Relaxed structures: V2Pd

Hydrostatic pressure was applied to V2Pd. The atoms and the lattice relaxed at each pressure.

V2Pd (P4/nmm), relaxed in LDA (VASP):
{"group": "P4/nmm", "origin": 2, "cell": {"a": 2.92, "c": 9.252}, "sites": [["Pd", "2c", 0.25, 0.25, 0.604], ["V", "2c", 0.25, 0.25, 0.2343], ["V", "2c", 0.25, 0.25, 0.9231]]}

V2Pd (P4/nmm), relaxed in r2SCAN-L (VASP):
{"group": "P4/nmm", "origin": 2, "cell": {"a": 2.973, "c": 9.502}, "sites": [["Pd", "2c", 0.25, 0.25, 0.6049], ["V", "2c", 0.25, 0.25, 0.2332], ["V", "2c", 0.25, 0.25, 0.9233]]}

V2Pd (P4/nmm), at 2 GPa, relaxed in r2SCAN (our DFT code):
{"group": "P4/nmm", "origin": 2, "cell": {"a": 2.961, "c": 9.349}, "sites": [["Pd", "2c", 0.25, 0.25, 0.6041], ["V", "2c", 0.25, 0.25, 0.2356], ["V", "2c", 0.25, 0.25, 0.9227]]}

V2Pd (P4/nmm), at 2 GPa, relaxed in PBEsol (our DFT code):
{"group": "P4/nmm", "origin": 2, "cell": {"a": 2.939, "c": 9.29}, "sites": [["Pd", "2c", 0.25, 0.25, 0.6036], ["V", "2c", 0.25, 0.25, 0.2351], ["V", "2c", 0.25, 0.25, 0.9229]]}

V2Pd (P4/nmm), at 2 GPa, relaxed in LDA (VASP):
{"group": "P4/nmm", "origin": 2, "cell": {"a": 2.911, "c": 9.225}, "sites": [["Pd", "2c", 0.25, 0.25, 0.6037], ["V", "2c", 0.25, 0.25, 0.2343], ["V", "2c", 0.25, 0.25, 0.9231]]}

V2Pd (P4/nmm), at 2 GPa, relaxed in r2SCAN-L (VASP):
{"group": "P4/nmm", "origin": 2, "cell": {"a": 2.964, "c": 9.454}, "sites": [["Pd", "2c", 0.25, 0.25, 0.6043], ["V", "2c", 0.25, 0.25, 0.2336], ["V", "2c", 0.25, 0.25, 0.9231]]}

V2Pd (P4/nmm), at 2 GPa, relaxed in HSE06 (our DFT code):
{"group": "P4/nmm", "origin": 2, "cell": {"a": 2.939, "c": 9.394}, "sites": [["Pd", "2c", 0.25, 0.25, 0.6054], ["V", "2c", 0.25, 0.25, 0.2336], ["V", "2c", 0.25, 0.25, 0.9232]]}

V2Pd (P4/nmm), at 4 GPa, relaxed in r2SCAN (our DFT code):
{"group": "P4/nmm", "origin": 2, "cell": {"a": 2.952, "c": 9.316}, "sites": [["Pd", "2c", 0.25, 0.25, 0.6037], ["V", "2c", 0.25, 0.25, 0.2356], ["V", "2c", 0.25, 0.25, 0.9226]]}

V2Pd (P4/nmm), at 4 GPa, relaxed in PBEsol (our DFT code):
{"group": "P4/nmm", "origin": 2, "cell": {"a": 2.93, "c": 9.26}, "sites": [["Pd", "2c", 0.25, 0.25, 0.6033], ["V", "2c", 0.25, 0.25, 0.2351], ["V", "2c", 0.25, 0.25, 0.9228]]}

V2Pd (P4/nmm), at 4 GPa, relaxed in LDA (VASP):
{"group": "P4/nmm", "origin": 2, "cell": {"a": 2.903, "c": 9.197}, "sites": [["Pd", "2c", 0.25, 0.25, 0.6035], ["V", "2c", 0.25, 0.25, 0.2343], ["V", "2c", 0.25, 0.25, 0.923]]}

V2Pd (P4/nmm), at 4 GPa, relaxed in r2SCAN-L (VASP):
{"group": "P4/nmm", "origin": 2, "cell": {"a": 2.956, "c": 9.41}, "sites": [["Pd", "2c", 0.25, 0.25, 0.6038], ["V", "2c", 0.25, 0.25, 0.234], ["V", "2c", 0.25, 0.25, 0.9229]]}

V2Pd (P4/nmm), at 4 GPa, relaxed in HSE06 (our DFT code):
{"group": "P4/nmm", "origin": 2, "cell": {"a": 2.93, "c": 9.358}, "sites": [["Pd", "2c", 0.25, 0.25, 0.605], ["V", "2c", 0.25, 0.25, 0.2338], ["V", "2c", 0.25, 0.25, 0.9231]]}

V2Pd (P4/nmm), at 6 GPa, relaxed in r2SCAN (our DFT code):
{"group": "P4/nmm", "origin": 2, "cell": {"a": 2.943, "c": 9.285}, "sites": [["Pd", "2c", 0.25, 0.25, 0.6034], ["V", "2c", 0.25, 0.25, 0.2357], ["V", "2c", 0.25, 0.25, 0.9226]]}

V2Pd (P4/nmm), at 6 GPa, relaxed in PBEsol (our DFT code):
{"group": "P4/nmm", "origin": 2, "cell": {"a": 2.921, "c": 9.232}, "sites": [["Pd", "2c", 0.25, 0.25, 0.6031], ["V", "2c", 0.25, 0.25, 0.2351], ["V", "2c", 0.25, 0.25, 0.9228]]}

V2Pd (P4/nmm), at 6 GPa, relaxed in LDA (VASP):
{"group": "P4/nmm", "origin": 2, "cell": {"a": 2.895, "c": 9.17}, "sites": [["Pd", "2c", 0.25, 0.25, 0.6032], ["V", "2c", 0.25, 0.25, 0.2343], ["V", "2c", 0.25, 0.25, 0.923]]}

V2Pd (P4/nmm), at 6 GPa, relaxed in r2SCAN-L (VASP):
{"group": "P4/nmm", "origin": 2, "cell": {"a": 2.948, "c": 9.369}, "sites": [["Pd", "2c", 0.25, 0.25, 0.6034], ["V", "2c", 0.25, 0.25, 0.2342], ["V", "2c", 0.25, 0.25, 0.9228]]}

V2Pd (P4/nmm), at 6 GPa, relaxed in HSE06 (our DFT code):
{"group": "P4/nmm", "origin": 2, "cell": {"a": 2.922, "c": 9.325}, "sites": [["Pd", "2c", 0.25, 0.25, 0.6046], ["V", "2c", 0.25, 0.25, 0.234], ["V", "2c", 0.25, 0.25, 0.9231]]}
